Relaxed structures: Fm-3m SrO(100) on R-3c NaNO3(10-14)

6 cells of SrO(100) on 2 of NaNO3(10-14), with [001] along [1-210]; the film is strained by +2.0% and −2.2% in the plane and +0.3% along its normal. The learned potential PET-MAD placed the film on the substrate, for up to three pairs of terminations. DFT then relaxed up to 6 Å on each side of the interface, with the rest of the substrate held and the rest of the film rigid, and the same atoms of each slab alone.

The interface (28 N, 28 Na, 126 O and 42 Sr atoms), relaxed in r2SCAN+rVV10:
224
Lattice="5.0344 0 0 0 15.7597 0 0 0 50.4" pbc="T T F"
O 3.165 1.678 6.526
O 1.847 5.631 6.517
O 3.165 9.557 6.526
O 1.847 13.511 6.517
O 1.252 2.44 7.184
N 2.507 2.457 7.224
N 2.509 6.399 7.224
O 3.764 6.378 7.183
O 1.252 10.32 7.184
N 2.507 10.337 7.224
N 2.509 14.279 7.224
O 3.764 14.258 7.183
Na 5.019 0.474 7.322
Na 0.002 4.418 7.318
Na 5.019 8.354 7.322
Na 0.002 12.298 7.318
O 3.083 3.282 7.979
O 1.935 7.218 7.988
O 3.083 11.162 7.979
O 1.935 15.098 7.988
O 4.383 0.909 9.531
O 0.644 4.844 9.528
O 4.383 8.789 9.531
O 0.644 12.724 9.528
O 1.242 1.679 10.241
O 3.786 5.618 10.237
O 1.242 9.559 10.241
O 3.786 13.498 10.237
N 5.027 1.691 10.262
Na 2.523 3.64 10.25
N 0.001 5.628 10.259
Na 2.505 7.581 10.251
N 5.027 9.57 10.262
Na 2.523 11.52 10.25
N 0.001 13.508 10.259
Na 2.505 15.461 10.251
O 4.421 2.486 11.01
O 0.608 6.421 11.008
O 4.421 10.365 11.01
O 0.608 14.301 11.008
O 3.146 0.12 12.506
O 1.888 4.06 12.506
O 3.146 8 12.506
O 1.888 11.94 12.506
O 1.259 0.924 13.242
N 2.517 0.924 13.242
Na 0 2.894 13.242
N 2.517 4.864 13.242
O 3.776 4.864 13.242
Na 0 6.833 13.242
O 1.259 8.803 13.242
N 2.517 8.803 13.242
Na 0 10.773 13.242
N 2.517 12.743 13.242
O 3.776 12.743 13.242
Na 0 14.713 13.242
O 3.146 1.728 13.977
O 1.888 5.667 13.977
O 3.146 9.607 13.977
O 1.888 13.547 13.977
O 0.629 3.336 15.449
O 4.405 7.276 15.449
O 0.629 11.216 15.449
O 4.405 15.156 15.449
N 0 0.2 16.185
O 1.258 0.2 16.185
Na 2.517 2.17 16.185
N 0 4.14 16.185
O 3.776 4.14 16.185
Na 2.517 6.11 16.185
N 0 8.08 16.185
O 1.258 8.08 16.185
Na 2.517 10.05 16.185
N 0 12.02 16.185
O 3.776 12.02 16.185
Na 2.517 13.99 16.185
O 4.405 1.004 16.92
O 0.629 4.944 16.92
O 4.405 8.884 16.92
O 0.629 12.824 16.92
O 1.888 2.613 18.392
O 3.146 6.553 18.392
O 1.888 10.493 18.392
O 3.146 14.433 18.392
Na 0 1.447 19.128
N 2.517 3.417 19.128
O 3.776 3.417 19.128
Na 0 5.387 19.128
O 1.259 7.357 19.128
N 2.517 7.357 19.128
Na 0 9.327 19.128
N 2.517 11.297 19.128
O 3.776 11.297 19.128
Na 0 13.267 19.128
O 1.259 15.236 19.128
N 2.517 15.236 19.128
O 3.146 0.281 19.864
O 1.888 4.221 19.864
O 3.146 8.161 19.864
O 1.888 12.101 19.864
O 0.611 2.003 21.3
O 4.364 13.656 21.303
O 4.407 5.846 21.538
O 0.577 9.694 21.458
Na 2.451 0.711 21.933
N 5.018 14.505 21.943
O 1.233 14.452 21.976
O 3.756 2.678 22.115
N 5.004 2.692 22.12
Na 2.459 12.448 22.093
Na 2.473 4.638 22.231
Na 2.509 8.558 22.16
O 3.746 10.502 22.231
N 5.002 10.506 22.214
N 5.005 6.624 22.325
O 1.225 6.62 22.355
O 4.433 15.424 22.557
O 0.604 11.282 22.945
O 0.59 3.382 22.964
O 4.37 7.386 23.081
O 3.21 13.262 24.049
O 2.213 0.87 24.11
Na 0.047 0.162 24.684
O 2.775 4.705 24.675
N 2.729 13.977 24.949
N 2.42 1.606 25.095
O 1.491 14.096 25.095
Na 4.935 3.744 25.2
N 2.323 5.692 25.326
O 3.587 1.867 25.457
O 1.076 5.801 25.486
O 1.944 9.272 25.481
N 2.598 10.323 25.648
Na 4.947 12.453 25.638
Na 4.932 7.989 25.741
O 3.864 10.269 25.679
O 1.442 2.03 25.753
O 3.093 6.517 25.835
O 2.026 11.412 25.804
O 3.519 14.531 25.761
O 4.924 7.864 28.147
O 4.916 13.024 28.131
Sr 4.875 0.015 28.244
Sr 2.401 7.846 28.228
Sr 2.391 13.12 28.21
Sr 2.384 2.613 28.252
O 4.895 2.67 28.313
Sr 4.911 5.243 28.294
Sr 4.926 10.449 28.291
O 2.389 5.185 28.378
O 2.412 10.408 28.436
O 2.343 15.751 28.391
O 2.384 2.598 30.822
Sr 4.902 2.604 30.806
Sr 2.39 5.219 30.826
O 4.908 5.26 30.793
O 2.395 7.833 30.784
Sr 4.911 7.857 30.802
Sr 2.396 10.478 30.831
O 4.913 10.476 30.808
O 2.39 13.108 30.758
Sr 4.907 13.102 30.775
Sr 2.376 15.739 30.817
O 4.89 15.712 30.755
Sr 2.389 2.598 33.381
O 4.906 2.598 33.381
O 2.389 5.225 33.381
Sr 4.906 5.225 33.381
Sr 2.389 7.851 33.381
O 4.906 7.851 33.381
O 2.389 10.478 33.381
Sr 4.906 10.478 33.381
Sr 2.389 13.105 33.381
O 4.906 13.105 33.381
O 2.389 15.731 33.381
Sr 4.906 15.731 33.381
O 2.389 2.598 35.964
Sr 4.906 2.598 35.964
Sr 2.389 5.225 35.964
O 4.906 5.225 35.964
O 2.389 7.851 35.964
Sr 4.906 7.851 35.964
Sr 2.389 10.478 35.964
O 4.906 10.478 35.964
O 2.389 13.105 35.964
Sr 4.906 13.105 35.964
Sr 2.389 15.731 35.964
O 4.906 15.731 35.964
Sr 2.389 2.598 38.547
O 4.906 2.598 38.547
O 2.389 5.225 38.547
Sr 4.906 5.225 38.547
Sr 2.389 7.851 38.547
O 4.906 7.851 38.547
O 2.389 10.478 38.547
Sr 4.906 10.478 38.547
Sr 2.389 13.105 38.547
O 4.906 13.105 38.547
O 2.389 15.731 38.547
Sr 4.906 15.731 38.547
O 2.387 2.595 41.129
Sr 4.905 2.6 41.13
Sr 2.388 5.227 41.13
O 4.904 5.222 41.129
O 2.387 7.848 41.129
Sr 4.905 7.853 41.13
Sr 2.388 10.48 41.13
O 4.904 10.475 41.129
O 2.387 13.101 41.129
Sr 4.905 13.107 41.13
Sr 2.388 15.733 41.13
O 4.904 15.728 41.129
O 4.904 2.589 43.612
O 2.387 5.215 43.612
O 4.904 7.842 43.612
O 2.387 10.468 43.612
O 4.904 13.095 43.612
O 2.387 15.722 43.612
Sr 2.387 2.596 43.684
Sr 4.905 5.223 43.684
Sr 2.387 7.849 43.684
Sr 4.905 10.476 43.684
Sr 2.387 13.103 43.684
Sr 4.905 15.729 43.684

The strained slab of Fm-3m SrO(100) alone (42 O and 42 Sr atoms), relaxed in r2SCAN+rVV10:
84
Lattice="5.0344 0 0 0 15.7597 0 0 0 28.8" pbc="T T F"
Sr 2.399 2.603 6.697
Sr 4.916 5.23 6.697
Sr 2.399 7.856 6.697
Sr 4.916 10.483 6.697
Sr 2.399 13.11 6.697
Sr 4.916 15.736 6.697
O 4.917 2.6 6.756
O 2.399 5.226 6.756
O 4.917 7.853 6.756
O 2.399 10.48 6.756
O 4.917 13.106 6.756
O 2.399 15.733 6.756
O 2.399 2.603 9.219
Sr 4.917 2.604 9.245
Sr 2.399 5.23 9.245
O 4.917 5.229 9.219
O 2.399 7.856 9.219
Sr 4.917 7.857 9.245
Sr 2.399 10.483 9.245
O 4.917 10.483 9.219
O 2.399 13.109 9.219
Sr 4.917 13.11 9.245
Sr 2.399 15.737 9.245
O 4.917 15.736 9.219
Sr 2.4 2.604 11.817
O 4.917 2.604 11.817
O 2.4 5.231 11.817
Sr 4.917 5.231 11.817
Sr 2.4 7.858 11.817
O 4.917 7.858 11.817
O 2.4 10.484 11.817
Sr 4.917 10.484 11.817
Sr 2.4 13.111 11.817
O 4.917 13.111 11.817
O 2.4 15.737 11.817
Sr 4.917 15.737 11.817
O 2.4 2.604 14.4
Sr 4.917 2.604 14.4
Sr 2.4 5.231 14.4
O 4.917 5.231 14.4
O 2.4 7.858 14.4
Sr 4.917 7.858 14.4
Sr 2.4 10.484 14.4
O 4.917 10.484 14.4
O 2.4 13.111 14.4
Sr 4.917 13.111 14.4
Sr 2.4 15.737 14.4
O 4.917 15.737 14.4
Sr 2.4 2.604 16.983
O 4.917 2.604 16.983
O 2.4 5.231 16.983
Sr 4.917 5.231 16.983
Sr 2.4 7.858 16.983
O 4.917 7.858 16.983
O 2.4 10.484 16.983
Sr 4.917 10.484 16.983
Sr 2.4 13.111 16.983
O 4.917 13.111 16.983
O 2.4 15.737 16.983
Sr 4.917 15.737 16.983
O 2.399 2.601 19.565
Sr 4.917 2.606 19.566
Sr 2.4 5.233 19.566
O 4.916 5.228 19.565
O 2.399 7.854 19.565
Sr 4.917 7.859 19.566
Sr 2.4 10.486 19.566
O 4.916 10.481 19.565
O 2.399 13.108 19.565
Sr 4.917 13.113 19.566
Sr 2.4 15.739 19.566
O 4.916 15.734 19.565
O 4.916 2.595 22.048
O 2.398 5.221 22.048
O 4.916 7.848 22.048
O 2.398 10.475 22.048
O 4.916 13.101 22.048
O 2.398 15.728 22.048
Sr 2.399 2.603 22.119
Sr 4.916 5.229 22.119
Sr 2.399 7.856 22.119
Sr 4.916 10.482 22.119
Sr 2.399 13.109 22.119
Sr 4.916 15.736 22.119
